Relaxed structures: amorphous Si57N43 at 2.510 g/cm³

A learned potential made each cell by melting and quenching, and DFT then relaxed it at 0 K.

A cell of the glass, at a fixed density (N42Si56), relaxed in r2SCAN+rVV10:
98
Lattice="11.2654 0 0 0 11.2654 0 0 0 11.2654" pbc="T T T"
Si 1.197 8.857 0.043
Si 4.88 2.879 0.079
Si 7.351 9.426 0.09
N 8.33 7.927 0.156
N 11.213 7.615 0.302
N 2.161 0.77 0.527
Si 3.216 4.704 0.577
N 4.089 10.541 0.571
Si 11.108 3.983 1.094
Si 9.071 2.506 1.182
Si 9.725 7.865 1.251
Si 6.875 3.565 1.407
N 4.609 8.176 1.494
Si 4.446 6.484 1.736
N 1.39 9.623 1.652
Si 2.751 10.775 1.653
N 6.863 9.774 1.793
N 9.746 9.48 1.933
Si 5.202 9.457 2.582
N 9.701 6.795 2.692
Si -0.001 9.782 2.774
Si 8.285 9.896 2.795
Si 10.857 5.455 2.905
Si 2.559 5.094 3.037
N 3.855 10.659 3.068
Si 9.797 1.274 3.161
N 1.194 6.2 3.162
N 11.199 0.147 3.404
N 3.9 6.288 3.356
N 8.456 0.166 3.49
Si 7.003 3.299 3.769
N 5.416 8.592 4.127
N 11.175 8.572 4.068
N 8.199 8.761 4.127
Si 9.589 7.759 4.206
Si 2.223 2.959 4.348
N 3.765 1.984 4.35
Si 1.224 7.478 4.388
Si 3.349 0.311 4.502
Si 9.36 3.392 4.518
N 10.484 4.734 4.522
Si 4.087 7.543 4.595
N 6.643 1.762 4.699
Si 0.968 0.344 4.833
N 2.597 8.463 4.752
Si 7.651 0.437 4.973
Si 5.207 2.647 5.107
Si 6.797 8.849 5.152
N 9.577 6.972 5.8
N 6.835 10.448 5.832
N 1.109 6.535 5.864
Si 10.84 5.711 5.973
Si 2.167 9.687 6.006
N 8.926 0.787 6.09
N 4.153 6.803 6.168
N 3.498 10.885 6.164
N 6.837 7.712 6.442
Si 2.555 3.86 6.504
Si 10.497 0.41 6.629
Si 8.776 2.474 6.622
Si 2.613 6.102 6.756
Si 8.38 7.143 7.061
Si 4.364 2.707 7.343
Si 5.386 7.229 7.342
N 10.834 4.862 7.495
Si 7.05 10.821 7.569
Si 3.313 0.575 7.666
N 8.118 5.531 7.735
N 1.865 9.156 7.729
N 10.432 10.474 7.923
N 1.548 0.594 8.041
Si 7.213 1.906 8.219
Si 0.996 3.992 8.168
N 4.56 8.517 8.218
N 2.591 6.531 8.472
Si 0.828 10.291 8.507
Si 9.478 4.804 8.581
N 8.719 8.126 8.551
Si 2.931 8.196 8.75
Si 8.889 9.885 8.677
Si 6.64 5.714 8.789
Si 9.53 2.369 8.934
Si 5.321 9.935 8.883
Si 0.683 1.843 8.964
Si 5.705 3.481 9.165
N 4.03 11.171 9.174
Si 1.917 5.485 9.758
N 9.676 5.861 9.943
Si 8.37 7.029 9.932
N 0.745 10.148 10.219
N 5.873 9.248 10.416
N 8.526 10.505 10.399
N 2.814 8.407 10.513
Si 3.741 0.657 10.823
Si 0.64 0.544 10.932
Si 9.443 0.713 10.908
Si 11.155 5.946 10.904
Si 4.335 8.969 11.262

A cell of the glass, at a fixed density (N44Si58), relaxed in r2SCAN+rVV10:
102
Lattice="11.4098 0 0 0 11.4098 0 0 0 11.4098" pbc="T T T"
Si 5.145 5.832 0.199
N 1.17 1.915 0.28
N 3.971 1.919 0.256
N 9.77 1.201 0.359
N 5.697 11.088 0.419
Si 8.248 5.573 0.733
Si 5.352 9.354 0.742
Si 8.52 2.311 0.768
N 2.45 10.833 0.77
Si 5.365 1.27 0.978
Si 11.268 1.558 1.354
Si 11.171 4.625 1.363
N 10.3 8.81 1.411
N 9.74 5.521 1.554
Si 6.334 5.336 2.113
N 10.887 3.064 2.186
Si 1.612 10.587 2.206
N 0.204 0.254 2.413
N 8.275 2.637 2.422
Si 0.361 8.626 2.424
N 5.663 1.598 2.615
Si 9.365 8.912 2.879
Si 6.663 3.084 2.978
Si 0.733 6.34 3.015
Si 6.447 9.073 2.969
N 8.019 9.95 3.144
Si 9.873 6.057 3.199
N 8.791 7.362 3.377
Si 9.645 3.122 3.471
Si 7.115 6.872 3.751
N 10.795 9.343 3.787
Si 5.48 0.355 3.887
Si 11.082 11.024 4.006
N 9.274 4.712 4.107
N 5.534 10.005 4.09
Si 2.639 10.819 4.298
N 3.919 0.633 4.595
N 6.939 0.702 4.745
N 6.844 3.503 4.665
Si 3.858 6.665 4.697
Si 8.125 10.814 4.699
N 9.667 0.191 4.83
N 1.1 0.042 4.9
Si 7.831 4.947 5.089
Si 1.581 6.545 5.224
Si 9.809 1.791 5.537
Si 2.777 8.732 5.506
Si 6.874 2.106 5.695
Si 5.883 9.57 5.841
N 7.686 9.694 5.997
Si 4.199 0.824 6.27
Si 1.021 0.564 6.5
N 8.39 2.225 6.524
N 5.413 2.055 6.642
Si 4.718 7.611 6.606
N 11.153 1.75 6.658
N 8.298 5.031 6.79
N 5.094 10.808 6.764
N 2.634 1.149 6.993
Si 0.32 5.799 7.101
Si 8.669 8.949 7.352
Si 9.386 6.349 7.477
N 0.631 10.616 7.511
Si 1.891 9.383 7.642
Si 8.354 3.516 7.682
Si 5.566 2.229 8.326
Si 10.879 2.063 8.352
Si 10.597 10.383 8.416
Si 1.376 7.377 8.532
Si 5.436 10.564 8.463
Si 2.572 1.785 8.592
N 6.942 3.252 8.724
N 9.772 3.363 8.67
N 10.134 0.614 8.943
N 4.015 2.744 8.931
Si 3.816 7.235 8.85
N 1.039 2.581 8.98
N 5.983 0.719 9.082
N 9.238 5.967 9.255
Si 3.304 10.292 9.294
Si 7.439 9.182 9.382
N 2.627 0.476 9.699
Si 9.803 4.48 9.958
N 10.654 9.943 10.184
Si 5.664 7.802 10.342
Si 6.898 3.46 10.41
Si 8.735 7.22 10.432
N 8.049 10.667 10.381
Si 6.72 0.278 10.549
Si 9.65 11.362 10.474
Si 1.108 3.28 10.571
Si 4.021 3.286 10.581
N 2.568 4.187 10.777
Si 2.97 5.901 10.777
N 5.451 4.209 10.869
Si 1.424 7.632 10.918
N 11.186 4.275 11.005
N 8.435 3.963 11.127
Si 10.568 8.463 11.152
Si 2.539 0.894 11.351
N 6.931 1.892 11.394
Si 3.073 9.344 11.383

A cell of the glass, at a fixed density (N42Si56), relaxed in r2SCAN+rVV10:
98
Lattice="11.2654 0 0 0 11.2654 0 0 0 11.2654" pbc="T T T"
N 6.854 0.474 0.053
N 7.353 4.14 0.114
N 4.441 4.55 0.095
N 9.3 2.296 0.231
Si 1.26 6.321 0.171
Si 1.12 3.938 0.258
N 4.129 1.576 0.407
Si 6.045 7.299 0.412
Si 9.533 6.558 0.478
Si 2.849 0.365 0.615
N 3.753 10.057 0.722
N 6.313 8.964 0.849
Si 5.89 4.467 0.997
Si 5.67 1.298 1.204
Si 8.668 3.705 1.223
N 6.023 6.123 1.666
Si 9.415 8.764 1.775
Si 5.069 9.709 1.862
N 5.954 2.92 1.965
Si 1.388 7.642 2.248
N 5.578 0.032 2.426
Si 1.293 3.611 2.544
Si 1.529 0.196 2.842
N 4.761 8.447 3.001
Si 0.069 9.518 2.958
Si 5.575 6.892 3.225
Si 7.137 3.166 3.252
Si 0.935 5.676 3.46
Si 0.261 2.036 3.704
Si 3.114 8.478 3.701
Si 8.154 8.579 3.922
Si 6.39 0.22 3.981
N 7.121 7.174 4.008
N 4.437 5.873 4.067
N 7.306 1.733 4.177
N 7.557 10.191 4.248
N 6.785 4.466 4.378
Si 2.826 6.381 4.644
Si 7.913 5.76 4.732
Si 10.326 5.249 4.808
Si 2.785 10.596 4.777
Si 5.139 4.688 5.148
N 9.298 8.274 5.297
Si 10.549 9.604 5.312
N 4.145 3.429 5.499
Si 10.261 3.01 5.64
Si 8.257 1.757 5.745
Si 8.455 10.725 5.732
Si 4.812 0.314 5.771
N 10.796 6.218 6.241
N 2.517 6.158 6.357
N 8.051 6.058 6.458
N 5.313 5.707 6.602
Si 9.399 7.137 6.644
Si 1.349 10.145 6.653
Si 4.148 2.433 6.833
Si 0.961 6.085 7.163
Si 6.545 10.667 7.201
Si 3.898 6.246 7.396
Si 6.705 5.931 7.526
N 4.041 7.945 7.783
N 2.656 2.42 7.92
Si 10.676 3.59 8.042
N 0.845 4.612 8.049
Si 2.404 8.519 8.019
N 1.193 11.161 8.095
Si 5.541 8.79 8.191
Si 7.36 1.427 8.274
N 1.051 7.42 8.269
N 9.518 7.66 8.321
N 6.685 7.484 8.356
Si 5.71 3.086 8.672
Si 2.321 3.984 8.683
N 6.728 4.655 8.713
N 3.449 5.344 8.825
Si 1.508 1.429 8.873
N 11.235 2.274 9.081
Si 10.981 7.832 9.293
Si 8.081 7.854 9.265
N 9.511 4.126 9.367
N 2.482 9.175 9.637
N 5.287 9.643 9.702
Si 1.212 10.348 9.667
Si 7.962 4.802 9.907
N 8.059 9.416 9.999
N 10.975 9.502 9.963
N 2.333 3.365 10.323
N 1.783 0.496 10.479
Si 10.472 3.062 10.458
Si 3.572 5.884 10.537
Si 8.423 1.017 10.625
Si 4.042 2.996 10.625
N 8.038 6.611 10.555
Si 3.913 9.039 10.564
N 10.953 6.775 10.671
Si 6.615 10.05 10.742
Si 9.507 10.06 10.819
N 4.505 7.336 10.85

A cell of the glass, at a fixed density (N44Si58), relaxed in r2SCAN+rVV10:
102
Lattice="11.4098 0 0 0 11.4098 0 0 0 11.4098" pbc="T T T"
Si 8.084 8.687 0.026
Si 4.341 2.04 0.123
N 7.881 1.837 0.311
Si 9.6 2.16 0.299
N 10.696 6.455 0.459
N 10.005 3.797 0.735
Si 6.587 2.939 0.751
N 7.935 7.094 0.83
Si 3.645 7.173 0.903
N 7.287 4.407 1.325
N 10.36 1.211 1.6
Si 6.76 6.052 1.618
Si 0.489 9.437 1.64
Si 0.559 0.543 1.663
N 5.202 2.295 1.721
Si 9.509 6.849 1.668
N 5.055 6.508 1.765
Si 8.902 4.151 2.038
Si 7.96 10.057 2.199
Si 2.018 7.772 2.497
Si 9.899 8.846 2.691
N 9.365 5.569 2.883
N 1.353 1.153 3.05
N 3.771 10.575 2.985
Si 9.534 1.33 3.137
Si 5.536 10.25 3.091
N 8.455 0.029 3.214
N 8.676 2.86 3.178
N 6.943 6.311 3.346
Si 5.172 1.947 3.481
Si 5.372 6.928 3.5
Si 2.769 0.344 3.68
N 5.117 8.627 3.737
Si 1.372 5.951 3.802
Si 3.418 9.034 3.812
N 5.931 0.415 3.86
N 3.65 1.712 4.309
Si 8.327 5.922 4.28
N 5.979 3.237 4.402
Si 7.441 0.23 4.615
Si 7.739 3.096 4.649
Si 0.719 1.101 4.704
N 10.46 1.236 4.676
N 4.674 6.067 4.843
Si 9.998 8.398 4.917
N 1.749 11.114 4.973
N 8.71 7.255 5.253
Si 5.174 4.455 5.353
N 8.197 4.55 5.443
Si 0.68 7.567 5.353
N 8.013 1.617 5.545
Si 2.053 9.528 5.647
N 7.432 10.272 5.623
Si 3.07 2.13 5.879
N 1.335 2.231 5.891
Si 9.618 1.361 6.236
N 3.813 3.731 6.29
Si 8.926 9.813 6.404
Si 5.069 6.648 6.529
Si 5.919 9.726 6.453
N 6.191 7.941 6.701
N 5.941 5.125 6.791
Si 7.939 7.653 6.779
N 1.15 4.758 7.098
Si 7.588 4.819 7.143
N 9.784 11.194 7.097
Si 0.551 3.101 7.202
N 10.236 2.694 7.257
Si 2.853 4.917 7.341
N 3.514 6.535 7.34
N 3.666 1.443 7.374
Si 0.445 6.399 7.368
N 8.315 6.262 7.77
Si 4.356 2.936 7.948
Si 1.966 9.761 7.95
N 7.758 3.524 8.366
Si 2.343 7.415 8.438
Si 10.953 10.635 8.391
Si 3.701 11.377 8.411
Si 5.994 10.883 8.547
Si 9.838 6.354 8.624
N 1.02 2.58 8.801
Si 9.462 3.261 8.819
N 3.304 4.055 8.778
N 6.858 0.963 9.111
Si 6.374 2.625 9.08
Si 0.109 1.27 9.536
N 9.994 4.806 9.497
Si 9.987 8.634 9.74
Si 2.045 3.557 9.865
N 9.983 2.038 10.011
Si 6.244 9.654 10.517
Si 7.704 0.411 10.573
N 1.173 4.893 10.589
Si 2.074 6.469 10.617
N 5.645 2.94 10.697
Si 3.632 11.301 10.795
Si 4.16 9.04 10.97
N 2.696 2.542 11.107
Si 10.849 4.927 11.057
Si 1.717 1.031 11.213
Si 0.218 7.87 11.249

A cell of the glass, at a fixed density (N42Si56), relaxed in r2SCAN+rVV10:
98
Lattice="11.2654 0 0 0 11.2654 0 0 0 11.2654" pbc="T T T"
N 0.344 7.24 0
N 0.674 4.466 0.194
Si 7.462 7.109 0.204
Si 3.394 10.497 0.16
N 7.593 2.095 0.732
N 10.557 2.205 0.748
Si 10.892 5.834 0.676
Si 1.967 7.476 0.697
Si 8.615 9.095 0.759
N 2.185 2.114 0.897
Si 9.018 3.121 1
Si 0.762 3.045 1.255
N 3.944 0.002 1.577
Si 1.521 9.562 1.743
Si 3.426 1.558 2.023
Si 5.046 7.955 2.068
Si 10.427 9.484 2.122
Si 6.606 1.676 2.156
N 4.939 2.471 2.266
Si 3.184 6.312 2.422
N 6.501 11.216 2.359
N 10.681 5.968 2.459
Si 5.011 10.361 2.542
N 9.163 3.491 2.7
Si 7.789 10.094 2.778
N 0.721 3.466 2.93
Si 4.605 4.078 3.06
Si 10.542 4.415 3.262
N 1.846 9.89 3.443
N 2.532 1.355 3.499
Si 10.5 7.484 3.482
Si 8.603 2.042 3.618
Si 6.641 8.285 3.89
Si 9.71 11.076 3.86
Si 1.837 2.8 4.114
N 4.458 10.597 4.142
N 3.28 3.766 4.314
Si 2.819 11.094 4.262
Si 1.03 8.812 4.611
Si 2.231 6.826 4.694
N 9.529 6.986 4.935
N 10.4 4.468 4.969
Si 7.732 6.753 5.307
Si 5.4 9.734 5.3
N 3.753 6.334 5.442
Si 6.432 4.57 5.547
N 0.847 2.345 5.576
Si 3.996 4.61 5.631
Si 7.825 2.654 5.806
Si 10.529 2.988 5.76
Si 10.609 5.971 5.897
N 1.094 6.078 5.896
N 2.57 11.232 5.959
Si 10.626 10.159 6.186
N 4.257 8.977 6.428
Si 1.573 1.177 6.72
N 6.678 1.761 6.781
Si 4.255 7.29 6.791
Si 6.235 0.018 6.932
N 9.27 2.958 6.913
N 3.079 4.295 7.118
Si 3.373 10.266 7.203
N 0.246 0.15 7.304
N 6.459 4.647 7.433
Si 1.964 5.63 7.375
Si 6.423 6.451 7.529
N 4.683 11.196 7.821
N 2.904 7.018 7.871
Si 3.092 2.853 8.078
Si 6.303 3.024 8.088
Si 10.409 6.066 8.333
N 0.726 5.209 8.527
N 2.223 9.769 8.451
Si 9.165 3.411 8.627
N 4.753 2.504 8.684
Si 0.706 10.668 8.819
Si 7.136 10.179 8.851
Si 2.213 8.082 9.024
N 9.188 5.103 9.122
N 7.643 2.776 9.214
Si 4.847 0.832 9.252
N 10.63 2.901 9.38
N 2.173 3.045 9.54
Si 6.402 7.94 9.505
N 10.748 9.567 9.466
Si 11.261 7.883 9.636
Si 0.732 3.983 9.732
N 6.41 0.332 9.862
Si 9.172 10.176 9.986
N 0.809 0.633 10.087
N 9.188 0.644 10.172
N 3.523 0.575 10.286
Si 7.636 1.447 10.352
Si 10.619 1.515 10.419
Si 2.202 1.606 10.499
N 2.975 7.726 10.568
Si 8.888 5.249 10.916
Si 4.529 8.455 10.931

A cell of the glass, at a fixed density (N44Si58), relaxed in r2SCAN+rVV10:
102
Lattice="11.4098 0 0 0 11.4098 0 0 0 11.4098" pbc="T T T"
Si 0.996 8.95 0.06
Si 4.763 1.532 0.218
Si 3.316 8.647 0.637
N 10.376 6.265 1.337
Si 6.862 2.154 1.398
N 10.443 3.399 1.368
Si 5.382 10.023 1.444
N 11.28 0.56 1.54
Si 3.863 3.28 1.55
Si 7.262 4.49 1.571
Si 4.984 5.313 1.703
N 0.259 9.012 1.679
Si 9.605 4.83 2.1
Si 10.933 2.058 2.336
Si 1.811 3.955 2.442
Si 11.221 7.418 2.388
Si 0.143 10.603 2.514
Si 4.288 8.52 2.867
N 0.945 2.6 3.115
N 9.72 1.783 3.485
Si 1.454 6.065 3.478
Si 3.787 6.319 3.485
N 1.534 11.226 3.461
N 10.239 10.35 3.576
N 10.262 7.595 3.82
Si 6.901 1.685 3.874
Si 3.891 2.663 3.85
N 9.85 4.742 3.865
Si 1.813 1.492 4.095
N 3.693 9.463 4.237
Si 9.375 0.27 4.252
N 7.637 0.117 4.373
N 5.251 1.775 4.463
Si 2.137 10.067 4.51
Si 9.476 3.146 4.611
Si 10.585 9.068 4.671
N 7.774 2.914 4.873
Si 10.333 6.17 4.869
Si 4.088 4.675 5.138
N 0.668 5.928 5.146
N 0.865 9.093 5.144
N 1.151 1.471 5.731
N 10.099 0.421 5.813
Si 6.161 5.51 5.8
Si 4.353 9.754 5.818
Si 7.015 10.697 5.801
Si 4.953 1.342 6.142
N 9.668 9.195 6.101
N 5.339 11.079 6.064
Si 10.892 1.894 6.191
N 2.697 10.403 6.298
Si 7.074 3.418 6.44
N 2.854 4.637 6.47
Si 1.73 5.959 6.525
N 2.686 7.424 6.484
N 5.118 8.434 6.62
Si 1.751 8.859 6.63
Si 9.187 7.6 6.695
Si 2.178 0.663 6.878
Si 4.348 6.92 6.923
Si 6.877 8.564 6.873
N 3.495 1.779 7.014
Si 9.523 10.721 6.953
N 6.129 2.061 7.055
N 7.909 11.296 7.153
N 8.219 2.9 7.647
Si 3.121 3.435 7.707
Si 7.426 1.369 7.922
N 10.756 2.078 7.919
N 0.989 9.004 8.144
N 1.118 6.128 8.174
N 10.042 7.431 8.214
N 10.277 4.685 8.344
N 1.382 0.384 8.366
Si 9.571 3.16 8.542
N 1.604 3.326 8.564
N 10.113 10.643 8.553
N 4.329 4.083 8.807
Si 0.272 7.557 8.762
Si 0.721 1.882 8.93
Si 0.545 4.687 8.901
Si 0.397 10.452 8.898
Si 4.662 5.838 8.988
Si 9.398 6.043 9.078
Si 7.119 6.397 9.174
Si 7.149 8.848 9.307
N 7.61 0.818 9.522
Si 8.695 10.799 9.646
Si 5.189 3.334 10.158
N 9.309 2.954 10.27
N 0.316 7.6 10.532
N 0.299 1.835 10.603
N 0.253 4.718 10.643
N 0.509 10.393 10.622
Si 6.796 4.773 10.764
Si 8.344 1.598 10.913
Si 10.772 6.209 11.049
N 9.384 0.15 11.06
Si 10.809 3.273 11.102
Si 5.637 8.55 11.089
Si 4.384 6.613 11.232
Si 11.069 0.344 11.286
